Monoclinic FrRbKH3 from first principles

FrRbKH3 was derived from FrK2H3 (P-3m1; itself a constructed crystal) by replacing 50% of the K by Rb in an ordered pattern.

r2SCAN: meta-GGA DFT (our DFT code), gave the structure
HSE06: hybrid DFT (VASP), at the r2SCAN geometry
PBEsol: plane-wave DFT (our DFT code), relaxed for itself
PET-MAD-S 1.6: machine-learned potential, relaxed for itself

Computing times, on virtual CPUs of a shared AMD EPYC server
Method | k-points | One run
r2SCAN (our DFT code) | 6×6×6 | 2.3 min on 1 CPU
PBEsol (our DFT code) | 6×6×6 | 1.8 min on 1 CPU
r2SCAN+rVV10 (our DFT code) | 6×6×6 | 48 s on 2 CPUs
MGGAC (VASP) | 6×6×6 | not given
HSE06 (VASP) | 4×4×4 | not given
DD-r2SCANH (our DFT code) | 4×4×4 | 1.8 min on 4 CPUs
PET-MAD-S 1.6 | n/a | under 1 s on 1 CPU
One run is the wall time to compute the 12-atom cell from scratch, at fixed geometry with those k-points, plus any analysis of its bands, orbitals and charges, which differs between methods. One run of DD-r2SCANH (our DFT code) leaves out the run for its permittivity.

data_FrRbKH3
_symmetry_space_group_name_H-M 'C2/m'
_symmetry_Int_Tables_number 12
_cell_length_a 22.363
_cell_length_b 4.274
_cell_length_c 7.417
_cell_angle_alpha 90
_cell_angle_beta 109.32
_cell_angle_gamma 90
loop_
_atom_site_label
_atom_site_fract_x
_atom_site_fract_y
_atom_site_fract_z
H1 0 0 0
H2 0 0.5 0.5
H3 0.1525 0 0.4737
H4 0.6572 0 0.0021
Rb1 0.0783 0 0.7465
K1 0.578 0 0.242
Fr1 0.2523 0 0.2542

Fr has 6 H at 3.16 to 3.21 Å; Rb has 6 H at 2.96 to 3.01 Å; K has 6 H at 2.90 to 2.99 Å.

Property | r2SCAN | HSE06 | PBEsol | PET-MAD-S 1.6
Band gap (eV) | 2.77 | 3.31 | 2.13 | n/a
Formation energy (eV/atom) | −0.232 | n/a | −0.162 | −0.192
Volume per atom (Å³) | 27.88 | n/a | 26.64 | 28.12
Mean static permittivity | 9.0 | n/a | 10.1 | n/a
Bulk modulus (GPa) | n/a | n/a | 12 | 14
Harmonic-mean hole mass (m_e) | 0.87 | n/a | n/a | n/a

In r2SCAN the gap is direct in this ordered cell; the valence edge is mainly H s. The hybrid DD-r2SCANH in our DFT code disagrees on the band gap, giving 4.81 eV.

At 0 K, r2SCAN finds no imaginary vibration at the zone centre.